Relaxed crystal structures

SiAs2O7 (P21), relaxed in r2SCAN:
{"group": "P2_1", "cell": {"a": 4.719, "b": 7.648, "c": 6.982, "beta": 103.67}, "sites": [["Si", "2a", 0.2231, 0.25, 0.2364], ["As", "2a", 0.7633, 0.4895, 0.3967], ["As", "2a", 0.3878, 0.5777, 0.0002], ["O", "2a", 0.5513, 0.3176, 0.4159], ["O", "2a", 0.9026, 0.2049, 0.0503], ["O", "2a", 0.055, 0.4359, 0.3124], ["O", "2a", 0.4093, 0.0686, 0.166], ["O", "2a", 0.3296, 0.3675, 0.0459], ["O", "2a", 0.1086, 0.1082, 0.4011], ["O", "2a", 0.5796, 0.6474, 0.2332]]}

Si5O(AsO4)6 (R-3), relaxed in LDA:
{"group": "R-3", "cell": {"a": 7.981, "c": 25.086}, "sites": [["Si", "3a", 0, 0, 0], ["Si", "6c", 0, 0, 0.1796], ["Si", "6c", 0, 0, 0.4362], ["As", "18f", 0.2815, 0.2587, 0.0936], ["O", "3b", 0, 0, 0.5], ["O", "18f", 0.1053, 0.2113, 0.1384], ["O", "18f", 0.2122, 0.1275, 0.0382], ["O", "18f", 0.3676, 0.4977, 0.0783], ["O", "18f", 0.4621, 0.2293, 0.1142]]}

Si5O(AsO4)6 (P-31c), relaxed in r2SCAN:
{"group": "P-31c", "cell": {"a": 8.094, "c": 16.971}, "sites": [["Si", "2c", "1/3", "2/3", 0.25], ["Si", "4f", "1/3", "2/3", 0.9756], ["Si", "4e", 0, 0, 0.0931], ["As", "12i", 0.0521, 0.3981, 0.1068], ["O", "2b", 0, 0, 0], ["O", "12i", 0.2214, 0.4556, 0.0368], ["O", "12i", 0.1447, 0.4904, 0.1932], ["O", "12i", 0.9522, 0.1589, 0.1256], ["O", "12i", 0.8722, 0.434, 0.0845]]}

Si3As2O9 (I-43m), relaxed in r2SCAN:
{"group": "I-43m", "cell": {"a": 8.966}, "sites": [["Si", "12d", 0.25, 0.5, 0], ["As", "8c", 0.127, 0.127, 0.127], ["O", "24g", 0.1482, 0.1482, 0.49], ["O", "12e", 0.216, 0, 0]]}

Si5O(AsO4)6 (P-1), relaxed in r2SCAN:
{"group": "P-1", "cell": {"a": 9.546, "b": 9.694, "c": 9.669, "alpha": 49.54, "beta": 49.68, "gamma": 49.71}, "sites": [["Si", "1a", 0, 0, 0], ["As", "2i", 0.1947, 0.1765, 0.17], ["Si", "2i", 0.4323, 0.4326, 0.4451], ["Si", "2i", 0.3692, 0.0793, 0.8288], ["As", "2i", 0.8233, 0.3746, 0.0765], ["As", "2i", 0.0705, 0.8276, 0.3783], ["O", "1h", 0.5, 0.5, 0.5], ["O", "2i", 0.2551, 0.2343, 0.9267], ["O", "2i", 0.9252, 0.2473, 0.2421], ["O", "2i", 0.2441, 0.9162, 0.2591], ["O", "2i", 0.2267, 0.987, 0.9148], ["O", "2i", 0.8795, 0.2541, 0.9717], ["O", "2i", 0.9547, 0.9029, 0.2544], ["O", "2i", 0.4355, 0.2152, 0.5924], ["O", "2i", 0.5731, 0.4499, 0.2166], ["O", "2i", 0.2044, 0.5794, 0.4526], ["O", "2i", 0.563, 0.8931, 0.8789], ["O", "2i", 0.8803, 0.5718, 0.8831], ["O", "2i", 0.8769, 0.883, 0.5754]]}
